Relaxed structures from a DFT study of interstitial H in amorphous In-Ga-Zn oxide (In:Ga:Zn = 5:1:3)

They can include metastable forms and reference structures, such as a clean host or a free molecule. Learned potentials proposed many of the starting structures, and made any amorphous part.

A periodic cell (Ga8HIn40O96Zn24, charge +1), relaxed in r2SCAN:
169
Lattice="12.8931 0 0 0 12.8931 0 0 0 12.8931" pbc="T T T"
O 7.659 3.083 0.159
O 4.163 10.035 0.152
O 7.278 10.765 0.206
Zn 9.273 1.921 0.392
O 5.841 7.89 0.386
O 12.127 8.541 0.534
In 1.506 4.744 0.653
In 6.257 1.621 0.887
O 4.3 2.647 0.948
O 3.325 5.85 0.946
O 12.389 2.818 1.049
O 8.975 8.385 1.005
In 3.807 7.902 1.173
O 8.273 0.618 1.432
H 0.023 9.888 1.399
O 12.699 5.74 1.545
Zn 0.568 7.577 1.454
Zn 1.245 11.869 1.505
O 9.581 5.559 1.561
O 6.183 5.364 1.683
Zn 7.123 8.846 1.696
In 10.635 9.694 1.68
Zn 4.541 11.202 1.677
In 7.97 4.203 1.947
O 5.493 12.85 1.851
Zn 2.872 1.882 2.048
O 9.674 2.842 2.12
In 7.49 11.688 2.141
O 1.323 0.749 2.213
In 4.356 4.41 2.186
O 12.819 10.519 2.151
In 11.218 4.294 2.276
O 2.281 3.739 2.355
Ga 9.344 7.126 2.402
Ga 12.58 1.596 2.454
O 2.027 8.073 2.511
O 6.001 10.192 2.592
O 2.779 11.173 2.568
O 11.286 0.357 2.863
O 6.496 2.712 2.915
O 9.249 10.681 2.868
O 4.655 7.862 3.111
O 10.682 8.076 3.245
O 7.834 7.777 3.274
In 9.243 1.139 3.387
In 6.194 6.518 3.573
O 12.48 2.952 3.721
In 1.513 9.798 3.722
Zn 5.676 0.851 3.755
O 3.788 1.471 3.759
Zn 1.187 4.12 3.859
O 7.753 5.072 3.93
O 7.393 12.89 3.99
O 10.89 5.301 4.101
O 4.47 5.298 4.162
In 2.923 7.006 4.238
In 2.823 12.522 4.207
Zn 9.258 9.282 4.384
In 5.164 9.611 4.448
O 1.149 5.886 4.535
In 12.147 6.867 4.499
In 11.579 11.984 4.548
O 0.231 8.645 4.772
O 0.914 11.61 4.775
In 7.097 3.268 4.913
O 9.116 2.614 4.997
O 3.12 9.079 4.963
O 4.529 11.551 5.013
O 9.734 0.006 5.192
O 7.305 9.952 5.205
O 10.722 10.259 5.321
Zn 10.395 4.065 5.44
Zn 8.389 5.962 5.499
O 1.732 3.307 5.597
O 5.914 7.629 5.64
Zn 0.054 2.404 5.664
In 3.635 2.372 5.717
In 7.978 11.848 5.734
O 5.757 1.919 5.821
O 12.227 0.642 5.942
O 8.828 7.757 6.066
O 2.809 0.49 6.158
O 6.827 4.791 6.403
O 3.087 6.677 6.393
In 5.016 5.89 6.528
Ga 7.247 8.637 6.501
In 12.13 9.26 6.492
Zn 2.003 5.021 6.607
O 11.786 7.081 6.61
In 10.233 1.351 6.715
O 11.503 3.112 6.793
O 9.497 5.072 6.871
Zn 2.865 8.614 6.852
In 0.953 12.546 6.879
O 3.912 4.015 6.974
In 4.203 11.834 7.116
O 6.391 12.121 7.153
O 12.469 11.075 7.617
O 8.993 11.647 7.617
O 8.494 2.015 7.747
O 1.1 8.674 7.674
O 4.309 9.694 7.652
In 6.436 1.297 7.798
In 9.936 7.055 7.77
In 7.99 4.249 8.117
O 2.295 11.561 8.144
Zn 11.875 4.277 8.231
O 0.858 5.129 8.211
O 7.239 9.173 8.232
O 1.099 1.25 8.344
O 10.903 8.865 8.421
O 4.546 0.611 8.522
In 0.009 7.059 8.489
O 5.223 5.761 8.636
In 10.628 10.961 8.645
Ga 4.63 4.012 8.681
O 10.918 0.795 8.804
In 7.356 11.221 8.892
O 6.246 3.173 8.967
O 8.362 6.302 9.049
Zn 2.851 1.27 9.091
O 11.196 5.844 9.12
In 1.025 10.211 9.126
Ga 12.541 1.457 9.346
Ga 4.434 9.64 9.449
Zn 7.218 7.782 9.613
O 7.193 0.35 9.662
O 3.263 3.267 9.664
In 9.06 1.272 9.796
O 12.522 3.232 9.909
O 8.751 3.491 10.057
In 1.507 4.445 10.163
O 2.651 6.283 10.202
O 5.574 10.981 10.214
Zn 4.554 6.366 10.339
O 0.349 8.23 10.284
O 5.268 8.2 10.332
O 2.783 9.829 10.329
O 12.172 10.778 10.338
O 9.441 11.72 10.345
Zn 5.277 0.219 10.443
In 9.681 5.399 10.636
O 3.296 0.776 11.022
In 6.917 3.642 11.149
O 7.903 8.973 11.069
O 12.793 0.771 11.159
Ga 1.581 7.264 11.276
In 11.6 9.003 11.423
Zn 1.672 0.117 11.549
O 5.127 4.748 11.491
O 10.477 7.248 11.55
In 11.181 12.292 11.506
O 5.761 1.794 11.634
O 10.223 1.342 11.717
In 3.853 2.795 11.744
O 7.799 5.801 11.749
O 0.582 5.798 11.834
In 11.956 2.77 11.926
In 5.992 9.571 11.929
Zn 8.726 10.627 11.862
O 1.799 3.341 12.012
O 10.803 4.446 12.133
Ga 2.573 10.043 12.134
Zn 8.628 7.535 12.224
O 1.428 11.405 12.536
O 10.57 10.64 12.635
Zn 6.105 6.023 12.74
Zn 11.652 6.122 12.694
O 2.11 8.307 12.682

A periodic cell (Ga8HIn40O96Zn24, charge +1), relaxed in HSE06:
169
Lattice="12.8931 0 0 0 12.8931 0 0 0 12.8931" pbc="T T T"
O 7.652 3.081 0.173
O 4.171 10.038 0.152
O 7.283 10.718 0.24
Zn 9.254 1.901 0.408
O 5.828 7.887 0.396
In 1.505 4.75 0.637
O 12.151 8.586 0.564
In 6.255 1.628 0.895
O 3.299 5.877 0.942
O 4.318 2.659 0.961
O 12.319 2.815 1.01
O 8.999 8.374 1.012
In 3.799 7.917 1.172
H 0.012 9.889 1.436
O 8.269 0.605 1.451
O 12.689 5.727 1.502
Zn 0.565 7.56 1.465
Zn 1.25 11.857 1.525
O 9.565 5.54 1.592
O 6.176 5.331 1.681
Zn 7.13 8.862 1.694
In 10.632 9.692 1.686
Zn 4.545 11.203 1.685
O 5.507 12.856 1.845
In 7.967 4.184 1.971
O 1.293 0.781 2.088
Zn 2.872 1.881 2.061
O 9.669 2.835 2.13
In 4.32 4.444 2.152
O 12.823 10.525 2.182
In 7.486 11.687 2.156
O 2.276 3.743 2.33
In 11.211 4.29 2.276
Ga 12.565 1.597 2.41
Ga 9.336 7.122 2.408
O 2.028 8.104 2.499
O 5.996 10.202 2.616
O 2.789 11.192 2.601
O 11.282 0.372 2.894
O 6.546 2.676 2.937
O 9.235 10.66 2.853
O 4.649 7.864 3.106
O 7.806 7.752 3.248
O 10.668 8.069 3.257
In 9.234 1.141 3.4
In 6.173 6.507 3.541
Zn 5.7 0.879 3.737
O 12.504 2.944 3.683
In 1.51 9.803 3.732
O 3.776 1.439 3.77
Zn 1.198 4.129 3.85
O 7.722 5.067 3.939
O 7.404 12.878 4.002
O 4.452 5.31 4.123
O 10.932 5.286 4.095
In 2.916 7.015 4.224
In 2.866 12.485 4.262
Zn 9.28 9.301 4.39
O 1.146 5.916 4.452
In 12.149 6.87 4.5
In 5.168 9.592 4.454
In 11.59 12.016 4.573
O 0.227 8.649 4.768
O 0.933 11.625 4.783
In 7.099 3.268 4.928
O 9.106 2.619 4.994
O 3.117 9.066 4.957
O 4.531 11.504 5.069
O 9.735 0.025 5.216
O 7.318 9.963 5.213
O 10.758 10.28 5.308
Zn 10.371 4.083 5.439
Zn 8.323 5.984 5.508
Zn 0.033 2.417 5.624
O 1.731 3.315 5.592
O 5.92 7.634 5.647
In 3.627 2.363 5.713
In 7.98 11.856 5.747
O 5.75 1.934 5.829
O 12.24 0.648 5.966
O 8.816 7.764 6.069
O 2.824 0.493 6.184
O 6.796 4.79 6.404
O 3.083 6.664 6.371
In 5.006 5.901 6.521
Ga 7.248 8.658 6.507
In 12.14 9.26 6.483
Zn 2.029 4.998 6.644
O 11.794 7.072 6.596
In 10.235 1.373 6.72
O 11.497 3.127 6.781
O 9.453 5.078 6.853
Zn 2.864 8.612 6.852
In 0.958 12.541 6.887
O 3.911 4.006 6.963
In 4.212 11.819 7.149
O 6.405 12.139 7.168
O 12.463 11.067 7.625
O 9.003 11.619 7.611
O 8.484 2.032 7.733
In 9.94 7.036 7.733
O 1.092 8.662 7.679
O 4.312 9.685 7.673
In 6.429 1.301 7.8
In 7.965 4.264 8.112
O 2.289 11.515 8.102
Zn 11.909 4.263 8.24
O 0.866 5.146 8.236
O 7.242 9.199 8.234
O 1.104 1.194 8.388
O 10.912 8.836 8.371
O 4.555 0.591 8.544
In 12.878 7.066 8.489
O 5.21 5.756 8.616
In 10.617 10.901 8.633
Ga 4.633 4.008 8.667
O 10.896 0.848 8.814
In 7.379 11.242 8.899
O 6.243 3.174 8.957
O 8.365 6.314 9.031
Zn 2.865 1.279 9.118
O 11.183 5.838 9.091
In 1.024 10.201 9.116
Ga 12.541 1.444 9.361
Ga 4.446 9.645 9.464
Zn 7.232 7.809 9.608
O 7.221 0.366 9.659
O 3.273 3.273 9.662
In 9.048 1.336 9.773
O 12.548 3.218 9.922
O 8.724 3.516 10.044
In 1.526 4.449 10.177
O 2.663 6.278 10.21
O 5.6 10.978 10.226
Zn 4.562 6.365 10.324
O 0.349 8.222 10.284
O 5.27 8.204 10.34
O 2.786 9.852 10.323
O 12.17 10.756 10.335
O 9.432 11.629 10.324
Zn 5.29 0.223 10.453
In 9.668 5.429 10.602
O 3.28 0.797 11.048
O 7.895 8.947 11.096
O 12.752 0.76 11.17
In 6.923 3.651 11.167
Ga 1.594 7.268 11.265
O 5.148 4.751 11.49
O 10.508 7.263 11.543
In 11.641 9.013 11.465
In 11.141 12.276 11.461
Zn 1.65 0.146 11.595
O 5.768 1.801 11.642
O 10.176 1.324 11.698
O 7.813 5.803 11.741
In 3.872 2.8 11.75
O 0.599 5.799 11.816
In 11.881 2.755 11.901
In 5.994 9.557 11.938
Zn 8.734 10.58 11.887
O 1.851 3.372 12.014
O 10.777 4.451 12.067
Ga 2.586 10.052 12.127
Zn 8.66 7.525 12.234
O 1.459 11.411 12.549
Zn 11.666 6.085 12.647
O 10.582 10.65 12.642
Zn 6.131 6.027 12.75
O 2.13 8.313 12.659

A periodic cell (Ga8HIn40O96Zn24, charge +1), relaxed in r2SCAN:
169
Lattice="12.8931 0 0 0 12.8931 0 0 0 12.8931" pbc="T T T"
O 7.649 3.064 0.144
O 4.159 10.031 0.166
O 5.8 7.848 0.319
O 7.317 10.503 0.339
Zn 9.271 1.914 0.378
H 10.156 7.992 0.395
O 11.997 8.395 0.388
In 1.481 4.726 0.677
O 9.324 8.265 0.847
In 6.25 1.617 0.863
O 4.283 2.613 0.934
O 3.342 5.795 0.928
O 12.444 2.901 1.046
In 3.771 7.852 1.159
O 8.271 0.599 1.408
Zn 0.526 7.693 1.379
O 9.606 5.579 1.587
O 12.716 5.768 1.587
Zn 1.058 11.795 1.571
O 6.167 5.34 1.669
Zn 6.925 8.889 1.651
In 10.938 9.83 1.705
Zn 4.501 11.222 1.692
O 5.524 12.833 1.813
In 7.979 4.227 1.905
Zn 2.862 1.832 2.041
O 9.671 2.867 2.091
O 1.292 0.738 2.169
In 4.366 4.356 2.209
In 7.524 11.668 2.167
In 11.227 4.322 2.299
Ga 12.597 1.648 2.422
O 2.294 3.709 2.372
Ga 9.391 7.145 2.44
O 2.006 8.039 2.478
O 12.656 10.72 2.563
O 2.738 11.189 2.558
O 5.949 10.253 2.653
O 11.274 0.438 2.78
O 9.334 10.665 2.783
O 6.449 2.748 2.901
O 7.779 7.815 3.006
O 4.652 7.854 3.076
O 10.697 8.094 3.305
In 9.27 1.15 3.361
In 6.203 6.525 3.533
Zn 5.692 0.863 3.718
O 12.465 2.973 3.727
In 1.501 9.791 3.66
O 3.792 1.419 3.751
Zn 1.201 4.094 3.871
O 7.779 5.126 3.909
O 7.403 0.013 3.975
O 4.482 5.311 4.166
O 10.853 5.296 4.168
In 2.881 7.007 4.237
In 2.865 12.459 4.254
Zn 9.387 9.402 4.356
In 11.693 11.943 4.352
In 5.164 9.579 4.471
O 1.141 5.827 4.635
In 12.125 6.835 4.562
O 0.383 8.502 4.747
In 7.101 3.292 4.882
O 3.125 9.07 4.933
O 1.023 11.513 4.927
O 9.093 2.599 4.97
O 4.577 11.519 5.055
O 9.791 12.853 5.102
O 7.467 9.955 5.151
O 10.858 10.28 5.322
Zn 10.395 3.984 5.473
Zn 8.488 5.935 5.502
O 1.746 3.248 5.591
O 5.957 7.681 5.599
In 3.657 2.348 5.71
Zn 0.063 2.361 5.664
In 8.004 11.88 5.72
O 5.783 1.928 5.811
O 12.262 0.578 5.878
O 8.878 7.724 6.105
O 2.856 0.474 6.19
O 6.871 4.812 6.38
O 3.119 6.685 6.385
In 12.373 9.353 6.372
In 5.045 5.892 6.482
Ga 7.327 8.662 6.46
Zn 2.023 5 6.566
In 10.272 1.211 6.712
O 11.761 7.301 6.698
O 11.503 3.026 6.811
Zn 2.918 8.618 6.832
O 3.934 4.017 6.936
O 9.569 5.073 6.912
In 0.973 12.535 6.898
In 4.238 11.849 7.142
O 6.442 12.12 7.166
O 9.072 11.743 7.592
O 8.544 2.002 7.723
O 1.166 8.696 7.683
O 4.322 9.719 7.652
O 12.496 11.022 7.653
In 6.472 1.306 7.784
In 9.945 7.116 7.875
In 8.017 4.252 8.099
Zn 11.85 4.256 8.212
O 0.858 5.099 8.162
O 7.3 9.22 8.193
O 2.32 11.607 8.217
O 1.091 1.259 8.33
O 4.579 0.624 8.528
In 0.092 7.036 8.466
O 5.22 5.764 8.597
Ga 4.629 4.008 8.655
In 10.642 10.945 8.65
O 10.944 0.731 8.835
O 6.261 3.187 8.937
In 7.446 11.255 8.916
O 10.704 8.848 8.96
Zn 2.845 1.22 9.084
O 11.235 5.842 9.121
O 8.346 6.293 9.077
In 1.055 10.227 9.169
Ga 12.555 1.441 9.369
Ga 4.422 9.678 9.448
Zn 7.184 7.804 9.536
O 3.256 3.256 9.63
O 7.22 0.38 9.661
In 9.084 1.304 9.778
O 12.511 3.226 9.899
O 8.755 3.482 10.042
In 1.499 4.429 10.143
O 2.606 6.294 10.165
O 0.357 8.222 10.246
O 5.599 10.993 10.219
Zn 4.51 6.373 10.275
O 5.251 8.201 10.272
O 12.202 10.827 10.335
Zn 5.287 0.231 10.428
O 2.798 9.851 10.373
O 9.373 11.619 10.356
In 9.697 5.346 10.635
O 3.275 0.764 11.017
In 6.899 3.632 11.126
O 7.845 8.936 11.069
In 11.435 8.933 11.132
O 12.796 0.781 11.187
Ga 1.547 7.256 11.279
O 5.072 4.724 11.431
In 11.163 12.279 11.493
Zn 1.668 0.112 11.618
O 5.746 1.795 11.612
O 10.354 7.173 11.551
O 10.221 1.332 11.7
In 3.828 2.787 11.727
O 7.734 5.675 11.782
O 0.57 5.785 11.835
In 11.98 2.769 11.933
In 5.94 9.559 11.892
Zn 8.749 10.519 11.926
O 1.784 3.345 12
O 10.813 4.433 12.149
Zn 8.429 7.427 12.128
Ga 2.546 10.055 12.18
O 10.589 10.63 12.622
O 1.406 11.407 12.604
Zn 5.98 5.948 12.724
Zn 11.662 6.135 12.701
O 2.095 8.299 12.677

A periodic cell (Ga8HIn40O96Zn24, charge +1), relaxed in HSE06:
169
Lattice="12.8931 0 0 0 12.8931 0 0 0 12.8931" pbc="T T T"
O 7.642 3.069 0.161
O 4.16 10.034 0.164
O 5.763 7.844 0.329
Zn 9.251 1.898 0.389
H 10.252 8.026 0.45
O 11.993 8.454 0.393
O 7.302 10.492 0.356
In 1.459 4.72 0.657
In 6.251 1.628 0.876
O 3.291 5.823 0.921
O 9.383 8.256 0.853
O 4.303 2.634 0.952
O 12.391 2.915 0.999
In 3.747 7.862 1.156
O 8.269 0.589 1.427
Zn 0.511 7.683 1.363
O 12.693 5.762 1.539
O 9.585 5.562 1.627
Zn 1.075 11.798 1.577
O 6.154 5.303 1.67
Zn 6.882 8.897 1.664
In 10.948 9.883 1.698
Zn 4.502 11.228 1.693
O 5.534 12.84 1.809
In 7.976 4.204 1.94
O 1.267 0.778 2.005
Zn 2.868 1.833 2.059
O 9.674 2.859 2.096
In 4.31 4.407 2.164
In 7.521 11.667 2.177
O 2.276 3.714 2.347
In 11.218 4.32 2.304
Ga 12.587 1.654 2.364
Ga 9.385 7.152 2.441
O 1.989 8.061 2.468
O 12.66 10.739 2.571
O 2.745 11.208 2.589
O 5.939 10.267 2.685
O 11.278 0.454 2.806
O 9.335 10.67 2.76
O 6.519 2.703 2.925
O 7.747 7.779 2.961
O 4.641 7.855 3.065
O 10.675 8.086 3.335
In 9.262 1.153 3.373
In 6.179 6.509 3.503
Zn 5.718 0.882 3.704
O 12.492 2.962 3.681
In 1.487 9.8 3.659
O 3.783 1.38 3.764
Zn 1.206 4.104 3.864
O 7.742 5.123 3.924
O 7.416 12.886 3.985
O 4.452 5.329 4.122
O 10.907 5.273 4.169
In 2.864 7.018 4.224
Zn 9.419 9.442 4.35
In 2.916 12.415 4.309
In 11.71 11.979 4.372
In 5.147 9.549 4.473
O 1.137 5.845 4.612
In 12.117 6.843 4.572
O 0.364 8.513 4.733
In 7.099 3.287 4.9
O 3.105 9.06 4.922
O 1.043 11.529 4.927
O 9.079 2.609 4.96
O 4.586 11.461 5.116
O 9.796 12.881 5.127
O 7.532 9.963 5.16
O 10.895 10.311 5.312
Zn 10.367 3.997 5.479
Zn 8.416 5.946 5.528
Zn 0.044 2.367 5.616
O 1.747 3.245 5.579
O 5.955 7.708 5.599
In 3.648 2.335 5.708
In 8.018 11.889 5.734
O 5.774 1.937 5.821
O 12.281 0.577 5.9
O 8.853 7.709 6.143
O 2.879 0.467 6.216
O 6.833 4.81 6.384
O 3.122 6.684 6.364
In 12.382 9.357 6.364
In 5.033 5.908 6.477
Ga 7.332 8.688 6.466
Zn 2.029 4.995 6.565
In 10.285 1.226 6.725
O 11.756 7.313 6.691
O 11.503 3.034 6.794
Zn 2.914 8.62 6.832
O 3.93 4.013 6.916
O 9.522 5.066 6.905
In 0.983 12.526 6.905
In 4.248 11.83 7.179
O 6.46 12.134 7.176
O 9.087 11.718 7.594
O 8.536 2.005 7.711
O 1.152 8.681 7.68
O 4.324 9.707 7.675
O 12.487 11.007 7.658
In 6.466 1.303 7.788
In 9.943 7.094 7.859
In 7.987 4.257 8.097
Zn 11.894 4.234 8.219
O 0.871 5.118 8.177
O 7.301 9.244 8.199
O 2.313 11.553 8.177
O 1.104 1.203 8.371
In 0.063 7.039 8.464
O 4.589 0.597 8.554
Ga 4.629 4.002 8.63
O 5.205 5.755 8.579
In 10.629 10.878 8.639
O 10.931 0.783 8.843
O 6.255 3.182 8.924
In 7.463 11.272 8.919
O 10.713 8.807 8.959
Zn 2.865 1.237 9.117
O 11.223 5.823 9.089
O 8.344 6.295 9.069
In 1.053 10.21 9.158
Ga 12.564 1.429 9.381
Zn 7.211 7.833 9.547
Ga 4.433 9.673 9.465
O 3.271 3.262 9.627
O 7.243 0.387 9.662
In 9.074 1.349 9.756
O 12.547 3.214 9.909
O 8.723 3.498 10.031
In 1.523 4.432 10.151
O 2.625 6.282 10.186
O 0.364 8.206 10.238
O 5.618 10.982 10.235
Zn 4.527 6.366 10.267
O 5.259 8.201 10.284
O 12.196 10.803 10.33
O 9.368 11.551 10.336
Zn 5.302 0.231 10.445
O 2.797 9.856 10.365
In 9.678 5.367 10.599
O 3.265 0.789 11.048
In 6.905 3.638 11.147
O 7.846 8.908 11.111
In 11.461 8.928 11.142
O 12.761 0.774 11.197
Ga 1.558 7.253 11.271
O 5.099 4.725 11.44
In 11.13 12.269 11.446
O 10.396 7.164 11.534
O 5.756 1.802 11.626
Zn 1.652 0.151 11.673
O 10.181 1.318 11.682
In 3.852 2.796 11.737
O 7.751 5.69 11.774
O 0.577 5.782 11.814
In 11.906 2.752 11.904
In 5.944 9.543 11.903
Zn 8.748 10.495 11.947
O 1.839 3.373 11.998
O 10.776 4.425 12.085
Zn 8.496 7.42 12.161
Ga 2.553 10.06 12.168
O 10.584 10.667 12.626
O 1.433 11.41 12.608
Zn 6.023 5.957 12.735
Zn 11.664 6.084 12.655
O 2.095 8.306 12.661

A periodic cell (Ga8HIn40O96Zn24, charge +1), relaxed in r2SCAN:
169
Lattice="12.8931 0 0 0 12.8931 0 0 0 12.8931" pbc="T T T"
O 4.202 10.078 0.119
O 7.661 3.051 0.187
O 7.289 10.775 0.192
O 11.965 8.224 0.288
Zn 9.268 1.888 0.42
O 5.86 7.906 0.352
In 1.68 4.821 0.645
O 4.286 2.589 0.917
In 6.242 1.603 0.965
O 3.494 5.834 0.954
O 8.989 8.364 0.98
O 12.307 2.675 1.071
In 3.852 7.915 1.16
Zn 0.663 8.499 1.199
O 8.258 0.61 1.475
Zn 1.115 11.696 1.504
O 9.641 5.535 1.598
In 10.784 9.649 1.608
O 6.226 5.433 1.683
O 12.811 5.548 1.668
Zn 7.157 8.837 1.668
Zn 4.532 11.197 1.682
In 7.978 4.24 1.929
O 5.504 12.815 1.922
Zn 2.845 1.848 2.011
O 12.844 10.262 2.134
In 7.53 11.65 2.137
O 1.328 0.63 2.239
O 9.628 2.818 2.164
In 4.502 4.292 2.249
In 11.217 4.192 2.303
O 2.365 3.725 2.351
Ga 9.366 7.128 2.372
O 2.078 8.133 2.403
Ga 12.588 1.5 2.465
H 0.351 5.887 2.512
O 6.016 10.167 2.573
O 2.76 11.143 2.552
O 6.372 2.889 2.843
O 9.323 10.637 2.805
O 11.263 0.292 2.858
O 4.667 7.849 3.116
O 10.722 8.041 3.229
O 7.884 7.801 3.287
In 9.239 1.103 3.414
In 6.228 6.538 3.578
O 3.759 1.444 3.737
O 12.53 2.865 3.722
In 1.502 9.77 3.706
Zn 1.235 4.052 3.854
Zn 5.532 0.446 3.96
O 7.774 5.08 3.957
O 1.046 5.942 4.006
O 7.403 12.84 4.008
O 10.956 5.217 4.146
In 2.886 6.987 4.15
In 2.678 12.544 4.13
O 4.507 5.287 4.192
Zn 9.255 9.262 4.311
In 5.159 9.618 4.422
In 12.072 6.882 4.528
In 11.557 11.921 4.519
O 0.368 8.521 4.828
O 0.864 11.539 4.803
In 7.039 3.237 4.855
O 3.146 9.078 4.943
O 4.542 11.652 4.901
O 9.064 2.574 5.014
O 7.279 9.921 5.2
O 9.742 12.854 5.212
O 10.731 10.181 5.31
Zn 10.327 4.032 5.468
O 1.72 3.337 5.614
Zn 8.358 5.932 5.57
O 5.908 7.585 5.64
In 3.627 2.329 5.679
Zn 0.032 2.397 5.663
In 7.992 11.8 5.747
O 5.741 1.843 5.785
O 12.216 0.618 5.921
O 2.752 0.468 6.107
O 8.814 7.723 6.148
O 2.993 6.594 6.294
O 6.811 4.713 6.411
In 4.986 5.831 6.448
In 12.244 9.294 6.429
Ga 7.224 8.606 6.501
In 10.234 1.316 6.731
O 11.722 7.219 6.68
O 11.486 3.085 6.803
Zn 2.108 4.889 6.781
Zn 2.861 8.562 6.805
O 9.509 5.064 6.92
In 0.916 12.542 6.885
O 3.926 3.937 6.977
In 4.174 11.839 7.064
O 6.37 12.094 7.126
O 4.296 9.688 7.588
O 12.438 11.025 7.601
O 8.978 11.59 7.63
O 1.119 8.657 7.676
In 6.436 1.279 7.781
O 8.501 1.971 7.775
In 9.903 7.084 7.886
In 8 4.205 8.131
O 2.276 11.538 8.091
Zn 11.838 4.247 8.247
O 0.853 5.089 8.238
O 7.174 9.151 8.229
O 1.086 1.242 8.348
O 4.527 0.611 8.472
In 0.039 7.023 8.483
O 5.133 5.767 8.571
Ga 4.643 3.999 8.696
In 10.627 10.982 8.675
O 10.93 0.763 8.803
O 10.747 8.854 8.867
In 7.321 11.191 8.877
O 6.25 3.157 8.979
Zn 2.849 1.288 9.072
O 11.21 5.825 9.128
O 8.317 6.247 9.084
In 1.035 10.203 9.131
Ga 12.537 1.451 9.37
Ga 4.458 9.615 9.386
O 7.17 0.318 9.639
Zn 7.212 7.762 9.614
O 3.243 3.271 9.652
In 9.061 1.204 9.831
O 12.509 3.227 9.93
O 8.769 3.444 10.085
In 1.49 4.444 10.216
O 2.617 6.295 10.212
O 0.341 8.214 10.246
O 5.556 10.97 10.183
Zn 4.525 6.366 10.301
O 5.262 8.186 10.307
O 2.814 9.838 10.275
O 12.21 10.822 10.308
Zn 5.278 0.223 10.429
O 9.458 11.783 10.373
In 9.681 5.33 10.683
O 3.311 0.776 10.989
O 7.89 8.988 11.05
In 11.395 8.926 11.104
O 12.802 0.789 11.178
In 6.928 3.621 11.182
Ga 1.547 7.29 11.286
O 5.105 4.727 11.439
O 10.318 7.188 11.44
In 11.228 12.275 11.539
Zn 1.683 0.168 11.568
O 5.782 1.77 11.648
O 10.234 1.334 11.744
In 3.876 2.78 11.727
O 7.763 5.726 11.794
O 0.616 5.817 11.913
In 6 9.59 11.901
Zn 8.743 10.629 11.864
In 11.949 2.782 11.957
O 1.821 3.345 12.043
Ga 2.644 10.125 12.065
O 10.902 4.522 12.208
Zn 8.554 7.503 12.215
O 1.467 11.436 12.512
O 2.14 8.398 12.623
O 10.599 10.576 12.571
Zn 6.026 6.005 12.729
Zn 11.666 6.284 12.721
